Relaxed structures from a DFT study of CH3C(CH)CHC(CH2)CH3 adsorbed on Ru(10-15)

They can include metastable forms and reference structures, such as a clean host or a free molecule. Learned potentials proposed many of the starting structures, and made any amorphous part.

A slab (C7H10Ru80), relaxed in rev-vdW-DF2 with the first 40 atoms held:
97
Lattice="12.5651 0 0 -1.1695 10.7792 0 0 0 25" pbc="T T F"
Ru 6.883 0.747 6
Ru 6.591 3.442 6
Ru 6.299 6.136 6
Ru 6.006 8.831 6
Ru 0.308 0.034 6.134
Ru 0.016 2.728 6.134
Ru -0.276 5.423 6.134
Ru -0.569 8.118 6.134
Ru 4.544 1.856 6.803
Ru 4.252 4.551 6.803
Ru 3.96 7.246 6.803
Ru 3.667 9.941 6.803
Ru 10.535 1.143 6.937
Ru 10.242 3.838 6.937
Ru 9.95 6.533 6.937
Ru 9.657 9.227 6.937
Ru 2.498 0.271 7.607
Ru 2.205 2.966 7.607
Ru 1.913 5.661 7.607
Ru 1.621 8.355 7.607
Ru 8.196 2.252 7.741
Ru 7.903 4.947 7.741
Ru 7.611 7.642 7.741
Ru 7.318 10.337 7.741
Ru 0.159 1.381 8.411
Ru -0.134 4.075 8.411
Ru -0.426 6.77 8.411
Ru -0.718 9.465 8.411
Ru 6.149 0.667 8.544
Ru 5.857 3.362 8.544
Ru 5.564 6.057 8.544
Ru 5.272 8.752 8.544
Ru 10.385 2.49 9.214
Ru 10.092 5.185 9.214
Ru 9.8 7.88 9.214
Ru 9.508 10.574 9.214
Ru 3.81 1.777 9.348
Ru 3.518 4.471 9.348
Ru 3.225 7.166 9.348
Ru 2.933 9.861 9.348
Ru 8.336 0.903 9.982
Ru 8.058 3.6 10.008
Ru 7.768 6.295 10.012
Ru 7.47 8.989 10.006
Ru 1.772 0.192 10.128
Ru 1.476 2.896 10.123
Ru 1.185 5.583 10.115
Ru 0.888 8.279 10.118
Ru 6.002 2.015 10.793
Ru 5.713 4.712 10.793
Ru 5.423 7.407 10.791
Ru 5.131 10.097 10.796
Ru 11.967 1.3 10.919
Ru 11.379 6.684 10.948
Ru 11.087 9.383 10.943
Ru 11.685 3.974 10.957
Ru 3.929 0.423 11.64
Ru 3.635 3.124 11.644
Ru 3.341 5.816 11.64
Ru 3.046 8.512 11.644
Ru 9.647 2.409 11.703
Ru 9.34 5.091 11.736
Ru 9.042 7.805 11.745
Ru 8.753 10.488 11.714
Ru 1.629 1.538 12.327
Ru 1.315 4.287 12.317
Ru 0.985 6.922 12.324
Ru 0.719 9.578 12.323
Ru 7.552 0.813 12.464
Ru 7.248 3.527 12.465
Ru 6.966 6.21 12.471
Ru 6.671 8.897 12.471
Ru 11.6 5.353 13.102
Ru 11.311 8.025 13.094
Ru 5.321 1.944 13.226
Ru 11.826 2.716 13.246
Ru 5.029 4.633 13.228
Ru 4.734 7.331 13.225
Ru 4.441 10.026 13.227
Ru 10.956 10.71 13.168
C 0.663 1.512 14.193
H 1.794 1.769 14.264
H 8.751 0.784 14.532
H 8.621 2.549 14.874
C 10.621 1.738 15.102
C 0.236 0.532 15.154
C 9.128 1.617 15.163
C 11.375 0.503 15.26
C 11.218 3.028 15.312
H 10.51 3.854 15.446
H 0.963 10.332 15.483
H 9.707 10.439 15.749
H 12.118 3.102 15.927
C -0.001 10.486 15.992
H 8.831 1.377 16.202
H -0.437 9.5 16.21
H 1.359 0.21 16.956

A slab (C7H10Ru80), relaxed in rev-vdW-DF2 with the first 40 atoms held:
97
Lattice="12.5651 0 0 -1.1695 10.7792 0 0 0 25" pbc="T T F"
Ru 6.883 0.747 6
Ru 6.591 3.442 6
Ru 6.299 6.136 6
Ru 6.006 8.831 6
Ru 0.308 0.034 6.134
Ru 0.016 2.728 6.134
Ru -0.276 5.423 6.134
Ru -0.569 8.118 6.134
Ru 4.544 1.856 6.803
Ru 4.252 4.551 6.803
Ru 3.96 7.246 6.803
Ru 3.667 9.941 6.803
Ru 10.535 1.143 6.937
Ru 10.242 3.838 6.937
Ru 9.95 6.533 6.937
Ru 9.657 9.227 6.937
Ru 2.498 0.271 7.607
Ru 2.205 2.966 7.607
Ru 1.913 5.661 7.607
Ru 1.621 8.355 7.607
Ru 8.196 2.252 7.741
Ru 7.903 4.947 7.741
Ru 7.611 7.642 7.741
Ru 7.318 10.337 7.741
Ru 0.159 1.381 8.411
Ru -0.134 4.075 8.411
Ru -0.426 6.77 8.411
Ru -0.718 9.465 8.411
Ru 6.149 0.667 8.544
Ru 5.857 3.362 8.544
Ru 5.564 6.057 8.544
Ru 5.272 8.752 8.544
Ru 10.385 2.49 9.214
Ru 10.092 5.185 9.214
Ru 9.8 7.88 9.214
Ru 9.508 10.574 9.214
Ru 3.81 1.777 9.348
Ru 3.518 4.471 9.348
Ru 3.225 7.166 9.348
Ru 2.933 9.861 9.348
Ru 8.348 0.913 10.006
Ru 8.057 3.602 10.004
Ru 7.763 6.294 10.008
Ru 7.467 8.985 9.996
Ru 1.773 0.185 10.125
Ru 1.482 2.886 10.128
Ru 1.186 5.576 10.129
Ru 0.893 8.263 10.107
Ru 6 2.019 10.791
Ru 5.713 4.712 10.793
Ru 5.416 7.403 10.791
Ru 5.12 10.099 10.797
Ru 11.963 1.297 10.939
Ru 11.672 3.994 10.93
Ru 11.393 6.706 10.935
Ru 11.077 9.392 10.928
Ru 3.954 0.426 11.627
Ru 3.644 3.127 11.644
Ru 3.345 5.81 11.643
Ru 3.052 8.521 11.645
Ru 9.623 2.409 11.743
Ru 9.332 5.106 11.745
Ru 9.032 7.795 11.724
Ru 8.709 10.492 11.719
Ru 1.581 1.549 12.347
Ru 1.262 4.219 12.331
Ru 1.018 6.888 12.318
Ru 0.714 9.62 12.382
Ru 7.552 0.826 12.469
Ru 7.264 3.518 12.469
Ru 6.966 6.213 12.471
Ru 6.67 8.9 12.465
Ru 11.853 2.69 13.083
Ru 11.595 5.325 13.077
Ru 10.992 10.776 13.126
Ru 5.329 1.95 13.227
Ru 5.035 4.637 13.23
Ru 4.737 7.327 13.225
Ru 11.295 8.016 13.153
Ru 4.461 10.03 13.237
C 1.382 0.013 14.146
H 1.951 0.956 14.405
C 10.23 9.216 14.719
C 0.772 9.625 14.729
H 9.166 9.003 14.844
H 10.416 10.329 14.933
C -0.008 8.402 15.001
H 2.727 10.514 15.046
C 11.158 8.274 15.287
H 2.657 8.738 15.32
H 0.61 7.576 15.373
C 2.104 9.685 15.438
H 9.654 6.808 15.797
H 11.336 6.248 16.033
C 10.661 7.116 16.112
H 1.962 9.856 16.52
H 10.611 7.407 17.177

A slab (C7H10Ru80), relaxed in rev-vdW-DF2 with the first 40 atoms held:
97
Lattice="12.5651 0 0 -1.1695 10.7792 0 0 0 25" pbc="T T F"
Ru 6.883 0.747 6
Ru 6.591 3.442 6
Ru 6.299 6.136 6
Ru 6.006 8.831 6
Ru 0.308 0.034 6.134
Ru 0.016 2.728 6.134
Ru -0.276 5.423 6.134
Ru -0.569 8.118 6.134
Ru 4.544 1.856 6.803
Ru 4.252 4.551 6.803
Ru 3.96 7.246 6.803
Ru 3.667 9.941 6.803
Ru 10.535 1.143 6.937
Ru 10.242 3.838 6.937
Ru 9.95 6.533 6.937
Ru 9.657 9.227 6.937
Ru 2.498 0.271 7.607
Ru 2.205 2.966 7.607
Ru 1.913 5.661 7.607
Ru 1.621 8.355 7.607
Ru 8.196 2.252 7.741
Ru 7.903 4.947 7.741
Ru 7.611 7.642 7.741
Ru 7.318 10.337 7.741
Ru 0.159 1.381 8.411
Ru -0.134 4.075 8.411
Ru -0.426 6.77 8.411
Ru -0.718 9.465 8.411
Ru 6.149 0.667 8.544
Ru 5.857 3.362 8.544
Ru 5.564 6.057 8.544
Ru 5.272 8.752 8.544
Ru 10.385 2.49 9.214
Ru 10.092 5.185 9.214
Ru 9.8 7.88 9.214
Ru 9.508 10.574 9.214
Ru 3.81 1.777 9.348
Ru 3.518 4.471 9.348
Ru 3.225 7.166 9.348
Ru 2.933 9.861 9.348
Ru 8.336 0.903 9.982
Ru 8.058 3.6 10.008
Ru 7.768 6.295 10.011
Ru 7.47 8.989 10.006
Ru 1.772 0.191 10.128
Ru 1.476 2.896 10.123
Ru 1.185 5.583 10.115
Ru 0.888 8.279 10.118
Ru 6.001 2.015 10.793
Ru 5.713 4.712 10.793
Ru 5.423 7.408 10.791
Ru 5.131 10.098 10.796
Ru 11.968 1.3 10.917
Ru 11.38 6.684 10.948
Ru 11.086 9.383 10.943
Ru 11.685 3.975 10.958
Ru 3.929 0.423 11.641
Ru 3.634 3.124 11.645
Ru 3.341 5.816 11.64
Ru 3.045 8.512 11.644
Ru 9.647 2.408 11.703
Ru 9.34 5.092 11.736
Ru 9.042 7.805 11.745
Ru 8.752 10.489 11.715
Ru 1.629 1.539 12.327
Ru 1.317 4.288 12.317
Ru 0.985 6.923 12.324
Ru 0.718 9.579 12.323
Ru 7.551 0.813 12.464
Ru 7.248 3.527 12.466
Ru 6.966 6.21 12.471
Ru 6.671 8.898 12.472
Ru 11.601 5.353 13.102
Ru 11.31 8.026 13.094
Ru 5.321 1.944 13.226
Ru 11.824 2.718 13.246
Ru 5.029 4.633 13.228
Ru 4.734 7.332 13.226
Ru 4.441 10.026 13.227
Ru 10.95 10.713 13.167
C 0.662 1.507 14.189
H 1.795 1.758 14.264
H 8.74 0.874 14.553
H 8.65 2.644 14.865
C 10.633 1.794 15.1
C 0.22 0.539 15.155
C 9.138 1.708 15.169
C 11.359 0.54 15.258
C 11.259 3.071 15.316
H 10.57 3.911 15.459
H 0.93 10.312 15.5
H 9.671 10.488 15.748
H 12.165 3.125 15.924
C -0.034 10.484 16.003
H 8.84 1.494 16.214
H -0.487 9.507 16.225
H 1.329 0.212 16.965

A slab (C7H10Ru80), relaxed in rev-vdW-DF2 with the first 40 atoms held:
97
Lattice="12.5651 0 0 -1.1695 10.7792 0 0 0 25" pbc="T T F"
Ru 6.883 0.747 6
Ru 6.591 3.442 6
Ru 6.299 6.136 6
Ru 6.006 8.831 6
Ru 0.308 0.034 6.134
Ru 0.016 2.728 6.134
Ru -0.276 5.423 6.134
Ru -0.569 8.118 6.134
Ru 4.544 1.856 6.803
Ru 4.252 4.551 6.803
Ru 3.96 7.246 6.803
Ru 3.667 9.941 6.803
Ru 10.535 1.143 6.937
Ru 10.242 3.838 6.937
Ru 9.95 6.533 6.937
Ru 9.657 9.227 6.937
Ru 2.498 0.271 7.607
Ru 2.205 2.966 7.607
Ru 1.913 5.661 7.607
Ru 1.621 8.355 7.607
Ru 8.196 2.252 7.741
Ru 7.903 4.947 7.741
Ru 7.611 7.642 7.741
Ru 7.318 10.337 7.741
Ru 0.159 1.381 8.411
Ru -0.134 4.075 8.411
Ru -0.426 6.77 8.411
Ru -0.718 9.465 8.411
Ru 6.149 0.667 8.544
Ru 5.857 3.362 8.544
Ru 5.564 6.057 8.544
Ru 5.272 8.752 8.544
Ru 10.385 2.49 9.214
Ru 10.092 5.185 9.214
Ru 9.8 7.88 9.214
Ru 9.508 10.574 9.214
Ru 3.81 1.777 9.348
Ru 3.518 4.471 9.348
Ru 3.225 7.166 9.348
Ru 2.933 9.861 9.348
Ru 8.342 0.912 9.989
Ru 8.064 3.591 10.013
Ru 7.762 6.295 10.009
Ru 7.47 8.996 10.017
Ru 1.764 0.188 10.117
Ru 1.475 2.885 10.11
Ru 1.183 5.582 10.112
Ru 0.892 8.272 10.121
Ru 5.994 2.015 10.798
Ru 5.704 4.718 10.794
Ru 5.419 7.399 10.795
Ru 5.12 10.097 10.803
Ru 11.998 1.296 10.948
Ru 11.673 4.008 10.936
Ru 11.381 6.695 10.944
Ru 11.084 9.392 10.954
Ru 3.923 0.42 11.636
Ru 3.641 3.125 11.65
Ru 3.342 5.816 11.642
Ru 3.052 8.51 11.644
Ru 9.328 5.098 11.725
Ru 9.037 7.791 11.734
Ru 9.65 2.407 11.807
Ru 8.76 10.471 11.764
Ru 1.633 1.537 12.317
Ru 1.31 4.228 12.312
Ru 0.985 6.922 12.327
Ru 0.708 9.609 12.337
Ru 7.533 0.811 12.521
Ru 7.224 3.548 12.471
Ru 6.969 6.209 12.473
Ru 6.648 8.871 12.476
Ru 11.984 2.709 13.121
Ru 11.585 5.364 13.114
Ru 11.316 8.031 13.086
Ru 11.031 10.75 13.138
Ru 5.292 1.947 13.231
Ru 5.019 4.634 13.235
Ru 4.723 7.325 13.233
Ru 4.411 10.007 13.237
C 9.498 1.055 13.399
H 8.43 1.109 14.029
C 10.415 0.516 14.429
H 9.862 3.533 14.725
H 8.126 9.446 14.727
C 10.931 3.723 14.845
C 11.546 1.254 14.986
C 11.809 2.656 15.255
H 11.154 4.707 15.311
C 8.711 10.177 15.309
H 12.218 0.606 15.579
H 9.53 9.638 15.809
H 1.274 2.26 15.914
H 0.826 3.982 15.898
C 0.455 2.969 16.103
H 8.057 10.599 16.095
H 0.184 2.91 17.172

A slab (C7H10Ru80), relaxed in rev-vdW-DF2 with the first 40 atoms held:
97
Lattice="12.5651 0 0 -1.1695 10.7792 0 0 0 25" pbc="T T F"
Ru 6.883 0.747 6
Ru 6.591 3.442 6
Ru 6.299 6.136 6
Ru 6.006 8.831 6
Ru 0.308 0.034 6.134
Ru 0.016 2.728 6.134
Ru -0.276 5.423 6.134
Ru -0.569 8.118 6.134
Ru 4.544 1.856 6.803
Ru 4.252 4.551 6.803
Ru 3.96 7.246 6.803
Ru 3.667 9.941 6.803
Ru 10.535 1.143 6.937
Ru 10.242 3.838 6.937
Ru 9.95 6.533 6.937
Ru 9.657 9.227 6.937
Ru 2.498 0.271 7.607
Ru 2.205 2.966 7.607
Ru 1.913 5.661 7.607
Ru 1.621 8.355 7.607
Ru 8.196 2.252 7.741
Ru 7.903 4.947 7.741
Ru 7.611 7.642 7.741
Ru 7.318 10.337 7.741
Ru 0.159 1.381 8.411
Ru -0.134 4.075 8.411
Ru -0.426 6.77 8.411
Ru -0.718 9.465 8.411
Ru 6.149 0.667 8.544
Ru 5.857 3.362 8.544
Ru 5.564 6.057 8.544
Ru 5.272 8.752 8.544
Ru 10.385 2.49 9.214
Ru 10.092 5.185 9.214
Ru 9.8 7.88 9.214
Ru 9.508 10.574 9.214
Ru 3.81 1.777 9.348
Ru 3.518 4.471 9.348
Ru 3.225 7.166 9.348
Ru 2.933 9.861 9.348
Ru 8.348 0.905 10.004
Ru 8.055 3.596 9.995
Ru 7.761 6.303 10.002
Ru 7.475 8.991 10.008
Ru 1.771 0.19 10.125
Ru 1.479 2.879 10.103
Ru 1.185 5.577 10.123
Ru 0.898 8.277 10.125
Ru 6.001 2.015 10.792
Ru 5.705 4.71 10.797
Ru 5.416 7.407 10.791
Ru 5.125 10.101 10.793
Ru 11.967 1.297 10.927
Ru 11.681 3.995 10.933
Ru 11.371 6.694 10.94
Ru 11.089 9.388 10.93
Ru 3.929 0.423 11.645
Ru 3.641 3.128 11.646
Ru 3.368 5.816 11.63
Ru 3.058 8.518 11.645
Ru 9.627 2.414 11.725
Ru 9.3 5.097 11.722
Ru 9.043 7.799 11.744
Ru 8.749 10.499 11.746
Ru 1.597 1.512 12.315
Ru 0.991 6.94 12.346
Ru 0.696 9.616 12.324
Ru 1.302 4.223 12.384
Ru 7.55 0.822 12.469
Ru 7.26 3.512 12.465
Ru 6.969 6.215 12.468
Ru 6.674 8.908 12.47
Ru 11.883 2.656 13.131
Ru 11.616 5.357 13.115
Ru 11.269 8.102 13.088
Ru 11.021 10.729 13.081
Ru 5.325 1.939 13.227
Ru 5.047 4.637 13.236
Ru 4.745 7.336 13.227
Ru 4.452 10.027 13.232
C 0.82 5.386 14.159
H 1.435 6.285 14.439
C 1.209 4.176 14.793
C 10.849 4.819 15.041
H 9.753 4.872 15.044
C 0.196 3.147 15.087
C 11.354 3.433 15.164
H 3.255 4.793 15.156
H 9.441 2.433 15.333
H 2.948 3.048 15.416
C 2.519 4.056 15.529
H 0.565 2.251 15.596
H 10.832 1.391 15.734
C 10.436 2.416 15.804
H 11.286 5.524 15.766
H 2.368 4.238 16.608
H 10.303 2.666 16.874
